Relaxed structures from a DFT study of the reaction O-Mo(NtBu)2(NMe2)* + H2O + H2O → O-Mo(NtBu)2(OH)* + HNMe2 + H2O (co-reactant's ligand exchange; following O-H* + Mo(NtBu)2(NMe2)2 → O-Mo(NtBu)2(NMe2)* + HNMe2; the grafted Mo is bonded to one O of the surface) on α-cristobalite SiO2(101) with 4.9 single silanols per nm²

They can include metastable forms and reference structures, such as a clean host or a free molecule. Learned potentials proposed many of the starting structures, and made any amorphous part.

A slab (C10H43MoN3O66Si32), relaxed in r2SCAN+rVV10 with the first 40 atoms held:
155
Lattice="12.8567 0 0 -2.0524 12.6918 0 0 0 27.5" pbc="T T F"
H 7.08 2.814 6
H 3.353 5.987 6
H -0.375 9.16 6
H 8.755 12.333 6
H 1.73 0.184 6.474
H 10.859 3.357 6.474
H 7.132 6.53 6.474
H 3.405 9.703 6.474
O 5.86 1.102 7.332
O 2.133 4.275 7.332
O 11.262 7.448 7.332
O 7.535 10.621 7.332
Si 6.589 2.542 7.355
Si 2.862 5.715 7.355
Si -0.866 8.888 7.355
Si 8.264 12.061 7.355
Si 2.254 0.295 7.843
O 9.267 0.518 7.773
Si 11.383 3.467 7.843
O 5.539 3.691 7.773
Si 7.656 6.64 7.843
O 1.812 6.864 7.773
Si 3.929 9.813 7.843
O 10.941 10.037 7.773
O 0 2.816 7.898
O 9.129 5.989 7.898
O 5.402 9.162 7.898
O 1.675 12.335 7.898
Si 5.232 0.017 8.345
O 2.383 1.84 8.29
Si 1.505 3.19 8.345
O 11.512 5.013 8.29
Si 10.634 6.363 8.345
O 7.785 8.186 8.29
Si 6.907 9.536 8.345
O 4.058 11.358 8.29
O 7.806 2.577 8.414
O 4.078 5.75 8.414
O 0.351 8.923 8.414
O 9.481 12.096 8.414
Si 10.775 11.237 8.848
Si 9.108 1.72 8.853
O 10.408 2.678 8.863
Si 5.378 4.892 8.855
O 6.681 5.847 8.864
Si 1.651 8.065 8.853
O 2.954 9.02 8.864
O -0.775 12.188 8.866
O 5.236 0.65 9.835
O 1.524 3.839 9.817
O 10.667 7 9.825
O 6.943 10.173 9.823
O 10.524 10.659 10.335
O 8.943 1.151 10.357
O 5.19 4.328 10.36
O 1.461 7.491 10.351
O 0.121 2.124 11.229
O 9.216 5.316 11.223
O 5.497 8.489 11.224
O 1.755 11.662 11.233
Si 4.601 0.384 11.299
Si 0.871 3.561 11.259
Si 9.997 6.735 11.261
Si 6.277 9.911 11.262
O -0.173 4.744 11.609
O 8.971 7.931 11.602
O 5.254 11.108 11.599
O 3.595 1.586 11.696
Si 9.416 1.352 11.895
Si 5.669 4.526 11.896
Si 1.932 7.69 11.888
Si 11.053 10.827 11.853
O -0.338 10.176 11.983
O 7.144 3.918 12.133
O 3.41 7.09 12.13
O 10.893 0.753 12.154
O 9.522 2.916 12.288
O 5.785 6.089 12.291
O 2.036 9.249 12.293
Si 1.178 10.62 12.337
O -1.661 12.383 12.263
O 5.778 0.369 12.408
Si 12.452 1.092 12.373
O 2.04 3.607 12.366
Si 8.689 4.293 12.372
O 11.152 6.747 12.395
Si 4.955 7.47 12.369
O 7.438 9.923 12.389
Si -0.383 5.881 12.744
Si 8.751 9.054 12.75
O 8.361 0.564 12.828
Si 3.347 2.752 12.799
O 0.889 6.876 12.824
O 10.029 10.044 12.838
Si 5.064 12.223 12.764
O 4.63 3.74 12.853
O -0.139 1.775 13.832
O 8.907 5.008 13.826
O 5.152 8.189 13.823
O 1.287 11.324 13.768
H 0.791 1.791 14.112
O 2.923 2.168 14.246
H 9.811 4.963 14.17
O -0.718 5.175 14.176
H 6.057 8.216 14.162
O 8.421 8.326 14.17
H 4.769 10.549 14.204
O 4.925 11.501 14.209
H -0.343 4.3 14.327
H 8.695 7.406 14.261
H 3.494 1.582 14.807
H 2.792 8.396 14.917
H 6.589 1.344 15.014
H 5.506 2.728 15.253
H 1.191 7.938 15.529
Mo 1.297 11.682 15.652
C 6.127 1.988 15.761
C 2.245 8.042 15.791
H -0.974 9.968 15.933
H 10.496 11.057 15.864
N 4.239 0.481 16.019
H 2.634 7.058 16.061
H 0.019 0.772 16.24
N -0.525 12.008 16.23
H 6.92 2.517 16.293
C -1.413 10.862 16.378
H 4.472 9.528 16.478
N 1.906 10.296 16.513
H 1.64 1.366 16.653
H 4.617 12.173 16.731
C 0.949 0.533 16.767
C 5.305 1.152 16.751
C 2.421 9.018 16.96
H 3.942 2.763 17.275
C 3.899 9.159 17.33
H -1.622 10.663 17.438
C 6.199 0.141 17.46
H 4.297 8.183 17.616
H 0.701 0.407 17.831
C 4.632 2.079 17.771
H 0.551 8.515 17.947
H 6.98 0.662 18.018
C 1.618 8.541 18.174
H 4.023 9.844 18.169
H 3.576 12.23 18.168
H 5.388 2.666 18.296
H 1.937 7.532 18.445
H 0.972 11.213 18.379
H 4.083 1.495 18.512
H 1.79 9.189 19.034
H 0.566 12.508 19.069
O 0.726 11.576 19.246
H 2.305 11.276 20.184
O 3.207 11.054 20.472
H 3.107 10.737 21.372

A slab (C10H43MoN3O66Si32), relaxed in r2SCAN+rVV10 with the first 40 atoms held:
155
Lattice="12.8567 0 0 -2.0524 12.6918 0 0 0 27.5" pbc="T T F"
H 7.08 2.814 6
H 3.353 5.987 6
H -0.375 9.16 6
H 8.755 12.333 6
H 1.73 0.184 6.474
H 10.859 3.357 6.474
H 7.132 6.53 6.474
H 3.405 9.703 6.474
O 5.86 1.102 7.332
O 2.133 4.275 7.332
O 11.262 7.448 7.332
O 7.535 10.621 7.332
Si 6.589 2.542 7.355
Si 2.862 5.715 7.355
Si -0.866 8.888 7.355
Si 8.264 12.061 7.355
Si 2.254 0.295 7.843
O 9.267 0.518 7.773
Si 11.383 3.467 7.843
O 5.539 3.691 7.773
Si 7.656 6.64 7.843
O 1.812 6.864 7.773
Si 3.929 9.813 7.843
O 10.941 10.037 7.773
O 0 2.816 7.898
O 9.129 5.989 7.898
O 5.402 9.162 7.898
O 1.675 12.335 7.898
Si 5.232 0.017 8.345
O 2.383 1.84 8.29
Si 1.505 3.19 8.345
O 11.512 5.013 8.29
Si 10.634 6.363 8.345
O 7.785 8.186 8.29
Si 6.907 9.536 8.345
O 4.058 11.358 8.29
O 7.806 2.577 8.414
O 4.078 5.75 8.414
O 0.351 8.923 8.414
O 9.481 12.096 8.414
Si 10.779 11.239 8.846
Si 9.108 1.721 8.85
O 10.408 2.679 8.862
Si 5.377 4.889 8.852
O 6.679 5.846 8.864
Si 1.65 8.065 8.857
O 2.953 9.02 8.863
O -0.774 12.192 8.865
O 5.221 0.626 9.844
O 1.535 3.864 9.804
O 10.666 7.001 9.825
O 6.923 10.175 9.826
O 5.19 4.283 10.34
O 10.558 10.661 10.337
O 8.94 1.156 10.353
O 1.46 7.503 10.362
O 0.113 2.159 11.184
Si 0.865 3.594 11.237
O 9.174 5.359 11.229
O 5.453 8.532 11.241
Si 4.595 0.396 11.317
Si 9.985 6.761 11.26
Si 6.253 9.942 11.274
O 1.753 11.676 11.34
O -0.183 4.775 11.579
O 8.984 7.98 11.591
O 5.26 11.164 11.618
O 3.588 1.611 11.673
Si 9.425 1.384 11.882
Si 5.659 4.514 11.873
Si 1.926 7.691 11.905
Si 11.062 10.869 11.857
O 10.901 0.786 12.136
O 7.13 3.907 12.144
O 3.4 7.078 12.141
O -0.337 10.22 12.067
O 5.788 6.089 12.19
O -1.652 12.435 12.236
Si 12.456 1.141 12.342
O 9.533 2.953 12.253
O 2.025 9.242 12.334
O 5.781 0.417 12.417
O 2.023 3.63 12.357
Si 8.672 4.312 12.367
O 11.138 6.759 12.399
Si 4.952 7.46 12.354
O 7.419 9.935 12.396
Si 1.19 10.624 12.444
Si -0.397 5.888 12.738
Si 8.751 9.095 12.744
O 8.384 0.607 12.832
Si 3.325 2.764 12.783
O 4.604 3.761 12.843
O 0.874 6.88 12.838
O 10.005 10.114 12.829
Si 5.075 12.285 12.779
O -0.133 1.851 13.788
O 8.894 5.009 13.83
O 5.181 8.076 13.837
O 1.335 11.263 13.904
H 0.799 1.877 14.068
H 6.093 8.25 14.104
O 2.877 2.153 14.213
H 9.804 4.972 14.159
O -0.735 5.146 14.152
H 8.701 7.423 14.229
O 8.462 8.356 14.169
H -0.408 4.244 14.254
O 4.992 11.628 14.254
H -0.845 9.659 14.421
H 4.201 11.144 14.515
H 3.397 1.498 14.748
H -1.593 12.119 14.718
H 6.377 1.512 14.759
H 5.267 2.851 15.094
H 3.235 7.887 15.196
C 5.951 2.133 15.544
C -0.806 9.652 15.515
H -0.079 8.896 15.822
Mo 1.525 11.466 15.823
C -1.465 11.962 15.793
N 4.229 0.443 15.948
H 11.057 9.348 15.872
H 5.177 9.499 15.902
H 6.763 2.691 16.015
N -0.447 10.956 16.076
H 0.859 0.227 16.247
C 2.957 7.833 16.247
H 10.419 11.658 16.203
H 1.885 7.642 16.325
N 2.626 10.219 16.308
C 5.248 1.269 16.599
H 4.791 12.504 16.599
H 3.493 6.996 16.699
C 4.832 9.381 16.927
C 3.323 9.136 16.968
H 3.708 2.718 17.111
C 6.288 0.412 17.32
H 5.353 8.531 17.372
H 5.09 10.28 17.487
C 4.541 2.205 17.593
H -0.815 10.584 17.672
H 6.993 1.056 17.85
H 5.245 2.957 17.957
H 3.757 12.439 18.041
O 1.279 11.842 18.113
H 3.099 0.078 18.216
C 2.841 9.083 18.422
H 4.175 1.666 18.471
H 1.761 8.922 18.461
H 0.542 11.318 18.529
O -0.9 10.532 18.678
H 3.334 8.255 18.935
H -0.956 9.6 18.905
H 3.072 10.012 18.943

A slab (C10H43MoN3O66Si32), relaxed in r2SCAN+rVV10 with the first 40 atoms held:
155
Lattice="12.8567 0 0 -2.0524 12.6918 0 0 0 27.5" pbc="T T F"
H 7.08 2.814 6
H 3.353 5.987 6
H -0.375 9.16 6
H 8.755 12.333 6
H 1.73 0.184 6.474
H 10.859 3.357 6.474
H 7.132 6.53 6.474
H 3.405 9.703 6.474
O 5.86 1.102 7.332
O 2.133 4.275 7.332
O 11.262 7.448 7.332
O 7.535 10.621 7.332
Si 6.589 2.542 7.355
Si 2.862 5.715 7.355
Si -0.866 8.888 7.355
Si 8.264 12.061 7.355
Si 2.254 0.295 7.843
O 9.267 0.518 7.773
Si 11.383 3.467 7.843
O 5.539 3.691 7.773
Si 7.656 6.64 7.843
O 1.812 6.864 7.773
Si 3.929 9.813 7.843
O 10.941 10.037 7.773
O 0 2.816 7.898
O 9.129 5.989 7.898
O 5.402 9.162 7.898
O 1.675 12.335 7.898
Si 5.232 0.017 8.345
O 2.383 1.84 8.29
Si 1.505 3.19 8.345
O 11.512 5.013 8.29
Si 10.634 6.363 8.345
O 7.785 8.186 8.29
Si 6.907 9.536 8.345
O 4.058 11.358 8.29
O 7.806 2.577 8.414
O 4.078 5.75 8.414
O 0.351 8.923 8.414
O 9.481 12.096 8.414
Si 10.774 11.238 8.847
Si 9.108 1.72 8.853
O 10.408 2.677 8.863
Si 5.378 4.891 8.854
O 6.681 5.846 8.864
Si 1.651 8.066 8.855
O 2.954 9.019 8.863
O -0.775 12.187 8.866
O 5.234 0.641 9.84
O 1.523 3.84 9.816
O 10.672 7.001 9.825
O 6.95 10.176 9.82
O 10.518 10.658 10.331
O 8.937 1.152 10.357
O 5.19 4.32 10.356
O 1.463 7.508 10.363
O 0.134 2.122 11.235
O 9.237 5.303 11.22
O 5.498 8.487 11.206
Si 4.607 0.377 11.309
Si 0.881 3.561 11.262
Si 10.006 6.728 11.261
Si 6.278 9.908 11.254
O 1.759 11.656 11.253
O -0.164 4.743 11.616
O 8.97 7.916 11.604
O 5.256 11.107 11.587
O 3.604 1.58 11.71
Si 11.049 10.821 11.847
Si 9.419 1.344 11.893
Si 5.676 4.521 11.889
Si 1.934 7.699 11.902
O -0.342 10.166 11.973
O 10.898 0.745 12.134
O 7.154 3.917 12.12
O 3.415 7.102 12.136
O 9.527 2.906 12.295
O 5.79 6.087 12.273
O 2.026 9.252 12.336
O -1.66 12.375 12.265
O 5.786 0.359 12.418
Si 12.454 1.086 12.369
O 2.058 3.615 12.359
Si 8.699 4.287 12.369
O 11.162 6.748 12.395
Si 4.966 7.47 12.357
O 7.436 9.913 12.384
Si 1.163 10.623 12.355
Si -0.376 5.88 12.75
Si 8.749 9.044 12.745
O 8.371 0.551 12.829
Si 3.357 2.755 12.804
O 0.897 6.874 12.837
O 10.026 10.034 12.83
Si 5.073 12.211 12.764
O 4.647 3.736 12.855
O -0.154 1.765 13.832
O 8.911 5.006 13.822
O 5.188 8.186 13.807
O 1.227 11.339 13.783
H 6.1 8.215 14.128
H 0.762 1.731 14.152
H 9.812 4.957 14.17
O -0.717 5.173 14.18
O 8.419 8.321 14.169
H 4.781 10.515 14.178
O 4.952 11.465 14.198
O 2.924 2.191 14.253
H -0.339 4.3 14.334
H 8.692 7.4 14.259
H 3.463 1.586 14.819
H 2.707 8.579 15.053
H 5.712 2.339 15.18
H 10.232 11.693 15.278
H 6.665 0.848 15.354
H -1.415 10.414 15.361
Mo 1.034 11.735 15.652
C 6.171 1.653 15.896
C -1.805 11.292 15.885
H 0.468 7.865 15.974
N -0.773 12.309 16.039
N 4.082 0.432 16.089
C 3.08 8.634 16.076
H 3.884 9.371 16.112
H -0.095 1.166 16.342
H 3.492 7.659 16.345
H 6.925 2.206 16.459
N 1.415 10.293 16.574
C 0.822 0.773 16.793
H 1.586 1.548 16.792
C 5.129 1.078 16.862
H 10.657 10.973 16.856
H 3.972 2.914 16.976
C 0.845 7.977 16.992
C 1.956 9.033 17.036
H 4.159 11.942 17.243
H 1.228 7.01 17.325
H 0.009 8.257 17.637
C 4.461 2.211 17.654
C 5.775 0.073 17.812
H 0.604 0.492 17.83
H 0.007 10.652 18.068
H 5.223 2.753 18.219
H 6.569 0.56 18.382
H 3.731 1.804 18.353
C 2.514 9.179 18.454
H 3.309 9.924 18.476
H 2.983 12.375 18.512
H 2.923 8.224 18.789
O -0.576 10.804 18.836
H 1.743 9.49 19.161
H -0.577 9.974 19.319
H 0.275 12.189 19.692
O 2.867 0.228 20.043
H 2.33 0.619 20.736

A slab (C10H43MoN3O66Si32), relaxed in r2SCAN+rVV10 with the first 40 atoms held:
155
Lattice="12.8567 0 0 -2.0524 12.6918 0 0 0 27.5" pbc="T T F"
H 7.08 2.814 6
H 3.353 5.987 6
H -0.375 9.16 6
H 8.755 12.333 6
H 1.73 0.184 6.474
H 10.859 3.357 6.474
H 7.132 6.53 6.474
H 3.405 9.703 6.474
O 5.86 1.102 7.332
O 2.133 4.275 7.332
O 11.262 7.448 7.332
O 7.535 10.621 7.332
Si 6.589 2.542 7.355
Si 2.862 5.715 7.355
Si -0.866 8.888 7.355
Si 8.264 12.061 7.355
Si 2.254 0.294 7.843
O 9.266 0.518 7.774
Si 11.383 3.467 7.843
O 5.539 3.691 7.774
Si 7.656 6.64 7.843
O 1.812 6.864 7.774
Si 3.929 9.813 7.843
O 10.942 10.037 7.774
O 0 2.816 7.898
O 9.129 5.989 7.898
O 5.402 9.162 7.898
O 1.675 12.335 7.898
Si 5.232 0.017 8.345
O 2.383 1.84 8.29
Si 1.505 3.19 8.345
O 11.512 5.013 8.29
Si 10.634 6.363 8.345
O 7.785 8.186 8.29
Si 6.907 9.536 8.345
O 4.058 11.358 8.29
O 7.806 2.577 8.414
O 4.078 5.75 8.414
O 0.351 8.923 8.414
O 9.48 12.096 8.414
Si 10.775 11.238 8.849
Si 9.108 1.72 8.853
O 10.408 2.678 8.864
Si 5.378 4.891 8.855
O 6.68 5.847 8.864
Si 1.65 8.065 8.853
O 2.954 9.018 8.865
O -0.775 12.188 8.867
O 5.24 0.651 9.834
O 1.529 3.842 9.816
O 10.668 7.001 9.825
O 6.934 10.174 9.825
O 10.525 10.664 10.338
O 8.944 1.15 10.356
O 5.191 4.318 10.356
O 1.456 7.494 10.354
O 0.129 2.119 11.217
O 9.214 5.321 11.223
O 5.502 8.489 11.235
O 1.774 11.649 11.229
Si 4.606 0.378 11.296
Si 0.877 3.558 11.256
Si 10 6.736 11.262
Si 6.278 9.912 11.27
O -0.169 4.739 11.611
O 8.978 7.935 11.606
O 5.255 11.107 11.62
O 3.591 1.573 11.692
Si 9.425 1.356 11.891
Si 5.672 4.513 11.891
Si 1.932 7.682 11.89
Si 11.059 10.83 11.854
O -0.33 10.178 11.976
O 10.9 0.754 12.147
O 7.148 3.908 12.129
O 3.411 7.078 12.119
O 9.534 2.921 12.279
O 5.787 6.078 12.279
O 2.038 9.237 12.308
Si 1.186 10.613 12.334
O -1.654 12.385 12.271
O 5.782 0.374 12.406
Si 12.459 1.096 12.367
O 2.044 3.599 12.366
Si 8.692 4.292 12.37
O 11.158 6.744 12.394
Si 4.955 7.457 12.365
O 7.447 9.927 12.388
Si -0.381 5.874 12.747
O 8.37 0.575 12.828
Si 3.349 2.738 12.796
O 4.635 3.725 12.848
O 0.894 6.866 12.83
Si 8.758 9.058 12.753
O 10.039 10.045 12.841
Si 5.072 12.237 12.772
O -0.135 1.794 13.819
O 8.908 5 13.827
O 5.141 8.153 13.83
O 1.293 11.326 13.762
H 0.794 1.819 14.102
O 2.925 2.151 14.241
H 9.811 4.953 14.171
O -0.722 5.166 14.176
H 6.051 8.213 14.153
O 8.421 8.333 14.173
O 4.947 11.547 14.234
H -0.358 4.285 14.322
H 8.71 7.419 14.274
H 4.658 10.629 14.26
H 3.489 1.546 14.791
H 6.645 1.395 15.061
H 5.494 2.737 15.198
H 2.731 7.96 15.181
Mo 1.444 11.598 15.654
C 6.119 2.043 15.761
H 10.862 10.569 15.857
H 0.147 0.396 15.972
N 4.281 0.461 15.998
H 4.707 9.254 16.06
H 1.274 7.765 16.174
C 2.362 7.858 16.202
H 6.86 2.625 16.313
H -0.591 9.656 16.425
N 2.216 10.248 16.429
N -0.342 11.75 16.405
H 1.632 1.15 16.589
H 2.779 6.943 16.628
C -1.176 10.562 16.585
C 0.974 0.288 16.682
C 5.285 1.209 16.741
H 4.676 12.3 16.826
C 2.785 9.071 17.04
H 3.86 2.798 17.145
C 4.311 9.184 17.072
C 6.19 0.257 17.518
H 4.738 8.294 17.541
H 4.624 10.061 17.637
H -1.612 10.544 17.59
H 0.546 0.255 17.691
C 4.523 2.133 17.702
H 6.915 0.825 18.105
H 3.545 12.332 18.196
H 5.232 2.744 18.266
H 0.533 11.841 18.308
H 3.929 1.545 18.404
H 1.155 8.946 18.475
C 2.247 8.95 18.47
H 2.598 8.023 18.925
H 2.615 9.781 19.076
O 0.594 11.932 19.276
H 1.106 11.165 19.548
O 10.733 11.593 19.842
H -1.165 11.757 19.794
H 10.432 12.098 20.6

A slab (C10H39MoN3O64Si32), relaxed in r2SCAN+rVV10 with the first 40 atoms held:
149
Lattice="12.8567 0 0 -2.0524 12.6918 0 0 0 27.5" pbc="T T F"
H 7.08 2.814 6
H 3.353 5.987 6
H -0.375 9.16 6
H 8.755 12.333 6
H 1.73 0.184 6.474
H 10.859 3.357 6.474
H 7.132 6.53 6.474
H 3.405 9.703 6.474
O 5.86 1.102 7.332
O 2.133 4.275 7.332
O 11.262 7.448 7.332
O 7.535 10.621 7.332
Si 6.589 2.542 7.355
Si 2.862 5.715 7.355
Si -0.866 8.888 7.355
Si 8.264 12.061 7.355
Si 2.254 0.294 7.843
O 9.266 0.518 7.774
Si 11.383 3.467 7.843
O 5.539 3.691 7.774
Si 7.656 6.64 7.843
O 1.812 6.864 7.774
Si 3.929 9.813 7.843
O 10.942 10.037 7.774
O 0 2.816 7.898
O 9.129 5.989 7.898
O 5.402 9.162 7.898
O 1.675 12.335 7.898
Si 5.232 0.017 8.345
O 2.383 1.84 8.29
Si 1.505 3.19 8.345
O 11.512 5.013 8.29
Si 10.634 6.363 8.345
O 7.785 8.186 8.29
Si 6.907 9.536 8.345
O 4.058 11.358 8.29
O 7.806 2.577 8.414
O 4.078 5.75 8.414
O 0.351 8.923 8.414
O 9.48 12.096 8.414
Si 10.775 11.238 8.849
Si 9.108 1.72 8.854
O 10.408 2.678 8.863
Si 5.377 4.891 8.855
O 6.68 5.847 8.864
Si 1.65 8.065 8.853
O 2.954 9.018 8.864
O -0.775 12.189 8.866
O 5.243 0.66 9.83
O 1.524 3.839 9.816
O 10.671 7.002 9.824
O 6.933 10.166 9.828
O 10.527 10.661 10.336
O 8.949 1.152 10.358
O 5.189 4.319 10.356
O 1.454 7.491 10.351
O 0.126 2.125 11.235
O 9.216 5.32 11.217
O 1.771 11.648 11.192
Si 4.603 0.377 11.288
Si 0.877 3.562 11.26
Si 10 6.736 11.26
O 5.501 8.489 11.255
Si 6.28 9.911 11.277
O -0.166 4.746 11.613
O 8.975 7.933 11.602
O 5.262 11.111 11.621
O 3.587 1.569 11.694
Si 9.426 1.359 11.893
Si 5.671 4.513 11.891
Si 1.932 7.686 11.887
Si 11.062 10.828 11.852
O -0.326 10.179 11.978
O 7.149 3.909 12.124
O 3.406 7.072 12.117
O 10.9 0.756 12.159
O 9.536 2.925 12.281
O 5.783 6.076 12.284
O 2.045 9.244 12.293
Si 1.194 10.621 12.31
O -1.654 12.384 12.265
O 5.774 0.361 12.403
Si 12.46 1.093 12.379
O 2.051 3.606 12.363
Si 8.692 4.295 12.365
O 11.153 6.744 12.396
Si 4.948 7.453 12.378
O 7.451 9.924 12.394
Si -0.381 5.882 12.748
O 8.367 0.582 12.83
Si 3.349 2.738 12.796
O 4.64 3.717 12.849
O 0.888 6.88 12.83
Si 8.763 9.054 12.753
O 10.042 10.043 12.839
Si 5.073 12.241 12.771
O 1.322 11.362 13.72
O -0.13 1.772 13.84
O 8.904 5.009 13.821
O 5.11 8.135 13.85
H 0.8 1.792 14.119
O 2.919 2.16 14.243
H 9.808 4.969 14.164
O -0.716 5.173 14.179
H 8.684 7.391 14.243
H 6.015 8.252 14.169
O 8.449 8.325 14.176
O 4.975 11.562 14.241
H -0.348 4.295 14.325
H 4.504 10.725 14.309
H 3.481 1.558 14.801
H 6.647 1.325 15.089
H 2.8 8.006 15.113
H 5.526 2.694 15.208
Mo 1.369 11.629 15.618
C 6.128 1.988 15.781
H 1.194 7.811 15.84
H 10.634 10.781 15.814
H -0.787 9.761 15.938
N 4.235 0.469 16.003
C 2.262 7.873 16.052
H 0.018 0.5 16.283
H 6.877 2.555 16.338
H 4.608 9.278 16.33
N -0.45 11.818 16.255
N 2.104 10.252 16.378
C -1.287 10.632 16.364
H 2.583 6.929 16.499
H 1.609 1.176 16.687
C 0.963 0.308 16.803
C 5.264 1.176 16.751
H 4.596 12.215 16.843
C 2.562 9.036 17.004
H 3.891 2.811 17.153
C 4.068 9.127 17.265
H -1.531 10.418 17.413
C 6.134 0.194 17.531
C 4.531 2.124 17.71
H 4.423 8.199 17.719
H 0.741 0.169 17.869
H 4.295 9.954 17.938
H 6.88 0.738 18.115
H 0.732 8.789 18.141
H 3.469 12.291 18.211
H 5.254 2.71 18.28
C 1.805 8.861 18.324
H 3.911 1.556 18.407
H 2.134 7.95 18.828
H 1.988 9.71 18.984

A slab (C8H34MoN2O65Si32), relaxed in r2SCAN+rVV10 with the first 40 atoms held:
142
Lattice="12.8567 0 0 -2.0524 12.6918 0 0 0 27.5" pbc="T T F"
H 7.08 2.814 6
H 3.353 5.987 6
H -0.375 9.16 6
H 8.755 12.333 6
H 1.73 0.184 6.474
H 10.859 3.357 6.474
H 7.132 6.53 6.474
H 3.405 9.703 6.474
O 5.86 1.102 7.332
O 2.133 4.275 7.332
O 11.262 7.448 7.332
O 7.535 10.621 7.332
Si 6.589 2.542 7.355
Si 2.862 5.715 7.355
Si -0.866 8.888 7.355
Si 8.264 12.061 7.355
Si 2.254 0.295 7.843
O 9.267 0.518 7.773
Si 11.383 3.467 7.843
O 5.539 3.691 7.773
Si 7.656 6.64 7.843
O 1.812 6.864 7.773
Si 3.929 9.813 7.843
O 10.941 10.037 7.773
O 0 2.816 7.898
O 9.129 5.989 7.898
O 5.402 9.162 7.898
O 1.675 12.335 7.898
Si 5.232 0.017 8.345
O 2.383 1.84 8.29
Si 1.505 3.19 8.345
O 11.512 5.013 8.29
Si 10.634 6.363 8.345
O 7.785 8.186 8.29
Si 6.907 9.536 8.345
O 4.058 11.358 8.29
O 7.806 2.577 8.414
O 4.078 5.75 8.414
O 0.351 8.923 8.414
O 9.481 12.096 8.414
Si 9.101 1.719 8.847
Si 5.382 4.896 8.844
O 10.409 2.669 8.865
O 6.682 5.851 8.863
Si 1.649 8.066 8.859
O 2.954 9.017 8.864
Si 10.773 11.238 8.852
O -0.773 12.185 8.867
O 5.254 0.627 9.843
O 10.686 7.007 9.82
O 6.939 10.176 9.822
O 1.558 3.775 9.852
O 8.856 1.151 10.335
O 5.215 4.322 10.342
O 10.51 10.687 10.348
O 1.453 7.508 10.366
O 9.296 5.257 11.188
O 5.486 8.487 11.207
O 1.791 11.615 11.244
Si 4.63 0.339 11.305
O 0.135 2.058 11.254
Si 0.913 3.475 11.299
Si 10.038 6.695 11.256
Si 6.279 9.898 11.262
O -0.113 4.677 11.636
O 8.979 7.856 11.615
O 5.265 11.094 11.626
O 3.624 1.549 11.688
Si 9.406 1.308 11.847
O 10.867 0.64 11.948
Si 5.729 4.54 11.859
Si 1.93 7.672 11.908
Si 11.035 10.805 11.872
O -0.347 10.164 11.953
O 7.198 3.923 12.098
O 3.418 7.076 12.106
O 9.566 2.862 12.269
Si 8.754 4.252 12.345
O 5.82 6.101 12.259
Si 1.159 10.601 12.349
O 5.793 0.349 12.429
Si 12.375 1.041 12.367
O 11.201 6.701 12.38
Si 4.959 7.464 12.353
O 2.005 9.22 12.366
O 7.447 9.873 12.379
O -1.698 12.341 12.376
O 2.059 3.475 12.452
Si 8.747 8.991 12.746
O 8.379 0.552 12.834
Si 3.448 2.722 12.786
O 4.688 3.752 12.805
Si -0.35 5.819 12.758
O 0.92 6.817 12.844
O 10.032 9.97 12.834
Si 5.085 12.21 12.791
O 12.439 1.785 13.802
O 8.975 4.972 13.795
O 5.139 8.167 13.814
O 1.231 11.369 13.755
H 9.88 4.931 14.138
H -0.449 4.162 14.247
O -0.707 5.091 14.174
H 6.043 8.209 14.153
O 8.399 8.267 14.165
O 4.973 11.51 14.246
O 3.331 2.117 14.303
H 8.683 7.35 14.261
H 4.7 10.586 14.255
H 0.082 1.309 14.509
H 11.41 8.461 14.63
H 4.165 1.878 14.723
H 1.847 1.495 15.417
H 0.081 7.999 15.396
Mo 0.422 11.87 15.422
O 1.283 0.709 15.504
C -0.973 8.212 15.58
H 9.748 9.922 15.886
N -0.554 10.544 15.949
H 11.417 7.311 15.984
H 6.302 0.393 16.462
N 1.753 12.202 16.494
C -1.125 9.375 16.567
H 3.9 10.613 16.583
C 10.25 9.675 16.82
H 9.762 8.8 17.254
C 5.778 0.518 17.41
H 5.293 1.496 17.429
H 10.146 10.514 17.51
C 3.377 10.729 17.532
H 2.645 9.928 17.633
C 2.688 12.095 17.588
H 0.646 8.861 17.705
C -0.412 9.059 17.881
H 6.512 0.483 18.219
H -0.856 8.174 18.341
H 4.104 10.643 18.342
H -0.504 9.894 18.577
H 3.471 0.536 18.932
C 1.936 12.268 18.91
H 1.199 11.474 19.032
H 2.635 12.228 19.748
